Relaxed point defects in BeCuP (P4/nmm)

Each is one defect in a periodic cell, named by the atoms that it adds and removes. Nearby atoms may have rearranged, and its site needn't be the most stable one. Unless it was free, the lattice is the bulk crystal's, which may come from another functional.

Be in place of one P atom (Be21Cu20P19, charge -1), relaxed in r2SCAN:
60
Lattice="3.7276 7.4552 -5.3842 3.7276 7.4552 5.3842 7.4552 -3.7276 -5.3842" pbc="T T T"
Cu 10.314 4.668 -8.169
Cu 12.155 6.457 -8.162
Cu 8.382 2.795 -8.072
P 10.255 2.792 -6.579
P 6.49 6.541 -6.558
P 10.242 6.508 -6.589
Be 6.536 0.904 -5.393
Be 8.394 2.791 -5.356
Be 6.515 4.686 -5.392
Be 10.258 4.663 -5.393
Be 12.107 6.521 -5.398
Be 8.38 6.551 -5.394
Be 10.245 8.381 -5.383
Be 8.428 -1.096 -5.315
Be 4.629 6.689 -5.33
P 4.659 0.928 -4.2
P 8.386 0.907 -4.194
P 4.662 4.694 -4.196
P 8.393 4.67 -4.197
P 8.371 8.386 -4.192
P 12.115 8.39 -4.2
Be 4.663 8.384 -4.059
Cu 4.612 6.588 -2.771
Cu 6.462 8.383 -2.774
Cu 4.654 -0.925 -2.688
Cu 2.812 0.937 -2.689
Cu 6.528 0.913 -2.693
Cu 4.658 2.836 -2.724
Cu 8.393 2.762 -2.72
Cu 2.783 4.672 -2.693
Cu 6.525 4.675 -2.693
Cu 10.243 4.654 -2.691
Cu 8.398 6.519 -2.686
Cu 12.107 6.539 -2.689
Cu 10.222 8.381 -2.691
Cu 8.392 10.26 -2.687
Cu 10.284 12.12 -2.694
P 2.814 2.796 -1.21
P 6.524 2.794 -1.204
P 10.238 2.792 -1.208
P 6.529 6.538 -1.213
P 10.292 6.493 -1.165
P 10.249 10.249 -1.182
P 6.514 10.254 -1.197
Be 4.662 2.794 -0.014
Be 8.39 2.805 -0.019
Be 2.772 4.661 -0.001
Be 6.518 4.662 -0.001
Be 4.666 6.535 -0.011
Be 8.396 6.501 -0.012
Be 6.523 8.382 -0.012
Be 8.379 10.26 0.021
Be 6.546 12.107 -0.003
Be 2.622 1.012 0.065
Be 10.411 4.569 0.082
P 4.657 4.665 1.184
P 8.398 4.668 1.184
P 4.665 8.391 1.199
Cu 2.81 4.65 2.692
Cu 4.668 6.517 2.694

Be in place of one P atom (Be21Cu20P19, charge -3), relaxed in r2SCAN:
60
Lattice="3.7276 7.4552 -5.3842 3.7276 7.4552 5.3842 7.4552 -3.7276 -5.3842" pbc="T T T"
Cu 10.306 4.65 -8.234
Cu 12.104 6.47 -8.232
P 10.245 2.81 -6.61
P 6.511 6.53 -6.581
P 10.265 6.524 -6.609
Be 6.544 0.904 -5.414
Be 8.41 2.806 -5.376
Be 6.508 4.679 -5.414
Be 10.246 4.669 -5.428
Be 12.126 6.534 -5.429
Be 8.399 6.576 -5.436
Be 10.26 8.359 -5.378
Be 8.398 -1.147 -5.242
Be 4.654 6.729 -5.243
Be 6.319 8.374 -5.24
P 4.662 0.898 -4.215
P 8.378 0.954 -4.211
P 4.673 4.641 -4.211
P 8.389 4.697 -4.212
P 8.411 8.403 -4.21
P 12.153 8.389 -4.213
Be 4.664 8.385 -4.081
Cu 4.666 6.577 -2.844
Cu 6.472 8.395 -2.843
Cu 4.652 -0.957 -2.681
Cu 6.529 0.928 -2.708
Cu 4.647 2.78 -2.701
Cu 8.398 2.809 -2.701
Cu 2.823 4.65 -2.679
Cu 6.521 4.652 -2.705
Cu 10.253 4.667 -2.7
Cu 12.124 6.523 -2.701
Cu 8.392 6.55 -2.681
Cu 10.268 8.376 -2.701
Cu 8.391 10.251 -2.704
Cu 12.115 10.259 -2.708
Cu 10.24 12.126 -2.702
P 2.784 2.781 -1.198
P 6.522 2.791 -1.2
P 10.26 2.802 -1.197
P 6.504 6.516 -1.228
P 10.26 6.511 -1.198
P 6.526 10.232 -1.228
P 10.252 10.248 -1.2
Be 2.75 4.669 -0.054
Be 8.372 6.481 -0.055
Be 6.572 12.097 -0.053
Be 4.634 2.782 -0.03
Be 8.41 2.817 -0.03
Be 6.517 4.679 0.004
Be 4.645 6.52 -0.044
Be 6.532 8.37 -0.045
Be 8.362 10.246 0.003
Be 10.467 4.663 0.138
P 4.627 4.663 1.17
P 8.368 4.651 1.171
P 4.662 8.389 1.169
Cu 2.772 4.664 2.702
Cu 4.647 6.526 2.683
Cu 6.525 8.372 2.682

Be in place of one P atom (Be21Cu20P19, charge +2, atomic moments summing to 0.6 μB), relaxed in r2SCAN:
60
Lattice="3.7276 7.4552 -5.3842 3.7276 7.4552 5.3842 7.4552 -3.7276 -5.3842" pbc="T T T"
Cu 8.395 2.793 -8.07
Cu 10.3 4.641 -8.118
Cu 12.094 6.487 -8.058
P 10.27 2.783 -6.592
P 6.482 6.513 -6.583
P 10.225 6.495 -6.587
Be 8.442 -1.001 -5.42
Be 6.542 0.944 -5.372
Be 8.391 2.777 -5.402
Be 10.264 4.641 -5.365
Be 6.513 4.658 -5.378
Be 8.34 6.499 -5.38
Be 12.092 6.517 -5.368
Be 4.652 6.558 -5.398
Be 10.227 8.392 -5.399
P 8.415 0.855 -4.182
P 4.662 0.95 -4.193
P 8.392 4.631 -4.187
P 4.635 4.711 -4.184
P 8.313 8.362 -4.181
P 12.087 8.391 -4.191
Be 4.673 8.398 -4.014
Cu 4.658 -0.915 -2.69
Cu 2.819 0.912 -2.695
Cu 6.519 0.924 -2.683
Cu 4.687 2.837 -2.74
Cu 8.363 2.755 -2.736
Cu 2.778 4.669 -2.694
Cu 6.528 4.665 -2.688
Cu 10.234 4.669 -2.7
Cu 8.398 6.503 -2.687
Cu 12.134 6.546 -2.697
Cu 4.667 6.574 -2.719
Cu 6.486 8.404 -2.673
Cu 10.213 8.412 -2.734
Cu 8.384 10.253 -2.686
Cu 10.289 12.083 -2.734
P 2.824 2.764 -1.217
P 6.528 2.793 -1.202
P 10.251 2.851 -1.185
P 6.532 6.543 -1.22
P 10.304 6.532 -1.198
P 6.5 10.27 -1.209
P 10.254 10.255 -1.199
Be 2.716 0.922 -0.033
Be 4.672 2.785 0.011
Be 8.38 2.815 0.006
Be 2.812 4.617 0.003
Be 6.513 4.655 -0.024
Be 10.275 4.695 -0.004
Be 4.678 6.538 0.017
Be 8.443 6.546 0.001
Be 6.516 8.407 0.016
Be 8.401 10.252 -0.014
Be 6.496 12.171 0.004
P 4.677 4.666 1.193
P 8.429 4.692 1.196
P 4.666 8.391 1.217
Cu 2.818 4.669 2.698
Cu 4.645 6.503 2.687

Be in place of one P atom (Be21Cu20P19, charge -2, atomic moments summing to 0.7 μB), relaxed in r2SCAN:
60
Lattice="3.7276 7.4552 -5.3842 3.7276 7.4552 5.3842 7.4552 -3.7276 -5.3842" pbc="T T T"
Cu 10.309 4.663 -8.186
Cu 12.144 6.462 -8.183
P 10.245 2.8 -6.585
P 6.5 6.541 -6.563
P 10.254 6.516 -6.592
Be 6.542 0.902 -5.399
Be 8.399 2.798 -5.359
Be 6.51 4.684 -5.397
Be 10.25 4.666 -5.404
Be 12.118 6.529 -5.408
Be 8.388 6.563 -5.409
Be 10.25 8.371 -5.377
Be 8.411 -1.12 -5.268
Be 4.643 6.714 -5.279
Be 6.332 8.433 -5.272
P 4.663 0.915 -4.202
P 8.381 0.93 -4.192
P 4.668 4.669 -4.194
P 8.388 4.684 -4.198
P 8.389 8.394 -4.196
P 12.132 8.392 -4.204
Be 4.662 8.386 -4.062
Cu 4.627 6.584 -2.794
Cu 6.467 8.383 -2.797
Cu 4.651 -0.939 -2.682
Cu 2.804 0.932 -2.695
Cu 6.53 0.919 -2.692
Cu 4.652 2.806 -2.7
Cu 8.396 2.79 -2.699
Cu 2.798 4.659 -2.687
Cu 6.521 4.667 -2.692
Cu 10.25 4.659 -2.694
Cu 8.398 6.536 -2.679
Cu 12.113 6.531 -2.695
Cu 10.245 8.38 -2.694
Cu 8.392 10.255 -2.693
Cu 12.11 10.255 -2.692
Cu 10.262 12.122 -2.694
P 2.794 2.791 -1.198
P 6.523 2.793 -1.193
P 10.254 2.796 -1.197
P 6.516 6.528 -1.212
P 10.279 6.498 -1.174
P 6.526 10.244 -1.203
P 10.25 10.249 -1.184
Be 4.646 2.787 -0.016
Be 8.402 2.812 -0.019
Be 2.759 4.666 -0.019
Be 6.519 4.671 0.005
Be 4.654 6.528 -0.023
Be 8.385 6.493 -0.027
Be 6.529 8.377 -0.022
Be 8.373 10.257 0.021
Be 6.56 12.102 -0.02
Be 10.437 4.605 0.119
P 4.644 4.664 1.179
P 8.385 4.661 1.183
P 4.663 8.391 1.185
Cu 2.796 4.659 2.696
Cu 4.662 6.523 2.688

Be in place of one Cu atom (Be49Cu47P48, charge +1), relaxed in r2SCAN:
144
Lattice="0 -7.4552 10.7684 7.4552 -11.1828 0 7.4552 11.1828 0" pbc="T T T"
Be 8.405 -8.367 0.016
Be 4.655 -4.665 0.012
Be 8.387 -4.653 0.014
Be 0.951 -0.95 0.026
Be 4.64 -0.951 0.027
Be 8.389 -0.935 0.021
Be 12.114 -0.934 0.021
Be 6.529 0.927 0.006
Be 13.981 0.929 0.006
Be 4.642 2.816 0.016
Be 8.39 2.8 0.01
Be 12.112 2.801 0.01
Be 4.659 6.53 0.014
Be 8.39 6.518 0.011
P 4.658 -6.523 1.196
P 8.392 -6.52 1.204
P 4.656 -2.8 1.208
P 8.391 -2.796 1.204
P 12.114 -2.796 1.203
P 8.391 0.935 1.203
P 12.117 0.937 1.202
P 4.657 4.665 1.204
P 8.39 4.66 1.196
P 8.394 8.381 1.208
P 8.471 -10.245 1.256
P 4.582 0.935 1.256
Cu 6.519 -10.256 2.664
Cu 4.65 -8.378 2.687
Cu 8.384 -8.381 2.699
Cu 6.522 -6.529 2.686
Cu 10.253 -6.532 2.713
Cu 4.659 -4.662 2.697
Cu 8.387 -4.655 2.699
Cu 12.114 -4.654 2.697
Cu 2.8 -2.805 2.719
Cu 6.528 -2.806 2.691
Cu 10.253 -2.809 2.701
Cu 13.978 -2.806 2.693
Cu 0.931 -0.928 2.688
Cu 4.659 -0.927 2.696
Cu 8.396 -0.93 2.691
Cu 12.105 -0.929 2.69
Be 2.796 0.93 2.704
Cu 6.532 0.93 2.662
Cu 10.254 0.923 2.692
Cu 4.66 2.801 2.697
Cu 8.394 2.804 2.686
Cu 6.528 4.653 2.687
Cu 10.253 4.653 2.691
Cu 8.385 6.52 2.696
P 10.252 -8.466 4.137
P 2.795 -0.856 4.138
P 6.515 -12.114 4.174
P 6.514 -8.396 4.174
P 2.795 -4.661 4.18
P 6.525 -4.666 4.18
P 10.252 -4.676 4.186
P 6.533 -0.931 4.174
P 10.251 -0.945 4.193
P 6.533 2.785 4.175
P 10.251 2.79 4.183
P 6.522 6.515 4.181
Be 8.362 -12.092 5.39
Be 6.513 -10.255 5.365
Be 10.255 -10.251 5.437
Be 4.651 -8.388 5.398
Be 8.361 -8.401 5.39
Be 2.797 -6.53 5.371
Be 6.525 -6.529 5.361
Be 10.252 -6.526 5.362
Be 0.928 -4.657 5.39
Be 4.662 -4.658 5.39
Be 8.382 -4.662 5.398
Be 12.119 -4.663 5.397
Be 2.796 -2.805 5.352
Be 6.529 -2.801 5.359
Be 10.254 -2.81 5.383
Be 13.977 -2.802 5.359
Be 4.685 -0.912 5.39
Be 8.39 -0.934 5.405
Be 12.111 -0.934 5.404
Be 6.537 0.927 5.367
Be 10.253 0.925 5.372
Be 4.684 2.78 5.39
Be 8.394 2.795 5.397
Be 6.526 4.652 5.361
P 8.395 -13.958 6.559
P 4.663 -10.25 6.587
P 8.374 -10.243 6.597
P 4.663 -6.519 6.579
P 8.395 -6.541 6.569
P 12.108 -6.543 6.568
P 4.654 -2.776 6.56
P 8.38 -2.805 6.589
P 12.124 -2.804 6.589
P 4.675 0.936 6.599
P 8.388 0.933 6.587
P 8.385 4.664 6.579
Cu 6.534 -13.985 8.075
Cu 4.659 -12.116 8.079
Cu 8.383 -12.113 8.085
Cu 6.515 -10.257 8.097
Cu 10.254 -10.26 8.082
Cu 4.663 -8.382 8.07
Cu 8.378 -8.381 8.101
Cu 12.123 -8.38 8.099
Cu 2.798 -6.528 8.066
Cu 6.527 -6.535 8.071
Cu 10.253 -6.534 8.073
Cu 13.98 -6.535 8.07
Cu 8.381 -4.668 8.081
Cu 12.119 -4.669 8.077
Cu 0.929 -4.645 8.05
Cu 4.661 -4.646 8.052
Cu 2.797 -2.796 8.061
Cu 6.518 -2.803 8.074
Cu 10.253 -2.807 8.073
Cu 4.661 -0.933 8.086
Cu 8.386 -0.933 8.078
Cu 6.535 0.925 8.095
Cu 10.254 0.921 8.075
Cu 8.383 2.801 8.069
P 6.542 -15.86 9.577
P 6.523 -12.123 9.572
P 10.251 -12.123 9.568
P 2.797 -8.398 9.561
P 6.506 -8.379 9.594
P 10.252 -8.395 9.572
P 2.796 -4.656 9.552
P 6.504 -4.676 9.579
P 10.251 -4.669 9.562
P 6.524 -0.94 9.571
P 10.251 -0.938 9.565
P 6.543 2.803 9.594
Be 2.798 -6.526 10.697
Be 10.255 -6.528 10.742
Be 10.253 -2.802 10.749
Be 6.523 -13.984 10.758
Be 10.253 -13.978 10.756
Be 2.798 -10.266 10.757
Be 6.527 -10.26 10.766
Be 10.253 -10.26 10.758
Be 6.526 -2.802 10.76
Be 6.524 0.922 10.765
